Relaxed structures: Pm-3m NbIr3(111) on Pm-3m VRh3(111)

1 cell of NbIr3(111) on 1 of VRh3(111), with [01-1] along [10-1]; the film is strained by −3.0% and −3.0% in the plane and +1.4% along its normal. The learned potential PET-MAD placed the film on the substrate, for up to three pairs of terminations. DFT then relaxed up to 6 Å on each side of the interface, with the rest of the substrate held and the rest of the film rigid, and the same atoms of each slab alone.

The interface (18 Ir, 6 Nb, 18 Rh and 6 V atoms), relaxed in r2SCAN+rVV10:
48
Lattice="5.3306 0 0 -2.6653 4.6164 0 0 0 38.4" pbc="T T F"
Rh 0.001 1.569 7.041
Rh -1.319 3.835 7.039
Rh 1.304 3.842 7.039
V 2.668 1.541 7.198
V -0.008 3.082 9.062
Rh 1.324 0.768 9.197
Rh 4 0.769 9.197
Rh 2.662 3.086 9.197
V 0.005 0.003 11.417
Rh 2.666 0.004 11.359
Rh 1.334 2.305 11.36
Rh 3.993 2.308 11.36
Rh -0.002 1.539 13.527
V 2.666 1.539 13.504
Rh -1.332 3.848 13.528
Rh 1.333 3.849 13.527
Rh 1.323 0.768 15.695
Rh 4.002 0.767 15.692
Rh 2.663 3.087 15.694
V 0.003 3.078 15.756
Rh 2.667 0.01 17.845
Rh 1.344 2.303 17.844
Rh 3.991 2.302 17.844
V -2.661 4.614 17.977
Ir 1.347 0.78 20.073
Ir 3.983 0.779 20.072
Nb -0.004 3.08 20.054
Ir 2.664 3.061 20.073
Nb 0.001 0 22.309
Ir -1.327 2.309 22.35
Ir 0.002 4.612 22.35
Ir 1.331 2.309 22.351
Ir 0.003 1.538 24.612
Nb 2.667 1.538 24.644
Ir -1.332 3.847 24.615
Ir 1.335 3.845 24.612
Ir 1.337 0.767 26.894
Ir 4.001 0.768 26.896
Nb 0.004 3.076 26.895
Ir 2.668 3.077 26.895
Ir -1.33 2.304 29.165
Ir 1.338 2.305 29.165
Ir 0.003 4.615 29.164
Nb 2.667 4.612 29.213
Ir 0.009 1.511 31.375
Nb 2.672 1.538 31.418
Ir -1.348 3.856 31.377
Ir 1.359 3.856 31.376

The slab of Pm-3m VRh3(111) alone (18 Rh and 6 V atoms), relaxed in r2SCAN+rVV10:
24
Lattice="5.3306 0 0 -2.6653 4.6164 0 0 0 24" pbc="T T F"
Rh 0.001 1.569 6.599
Rh -1.319 3.835 6.596
Rh 1.304 3.842 6.597
V 2.668 1.541 6.755
V -0.008 3.082 8.62
Rh 1.324 0.768 8.754
Rh 4 0.769 8.754
Rh 2.662 3.086 8.754
Rh 2.666 0.004 10.917
Rh 1.334 2.305 10.918
Rh 3.993 2.308 10.918
V 0.005 0.003 10.975
V 2.672 1.535 13.014
Rh 0.003 1.539 13.086
Rh -1.324 3.844 13.093
Rh 1.335 3.844 13.086
Rh 3.991 0.774 15.242
Rh 1.324 0.774 15.252
Rh 2.659 3.084 15.252
V -0.009 3.085 15.416
V -2.653 4.609 17.244
Rh -1.314 2.326 17.404
Rh 1.309 2.324 17.405
Rh -0.006 4.594 17.404

The strained slab of Pm-3m NbIr3(111) alone (18 Ir and 6 Nb atoms), relaxed in r2SCAN+rVV10:
24
Lattice="5.3306 0 0 -2.6653 4.6164 0 0 0 25.6" pbc="T T F"
Ir 1.311 0.759 7.135
Ir 4.013 0.759 7.137
Ir 2.661 3.099 7.135
Nb -0.012 3.083 7.15
Nb -2.662 4.613 9.269
Ir -1.331 2.306 9.389
Ir 1.335 2.305 9.393
Ir 0.001 4.613 9.389
Ir -0.002 1.536 11.639
Ir -1.337 3.848 11.639
Ir 1.333 3.848 11.639
Nb 2.663 1.539 11.675
Ir 1.335 0.766 13.922
Ir 4 0.767 13.923
Nb 0.002 3.075 13.923
Ir 2.666 3.076 13.923
Ir 1.336 2.305 16.192
Ir 3.999 2.304 16.193
Ir 0.001 4.615 16.192
Nb 2.665 4.611 16.241
Ir 0.008 1.511 18.403
Nb 2.671 1.537 18.445
Ir -1.35 3.856 18.404
Ir 1.357 3.855 18.404
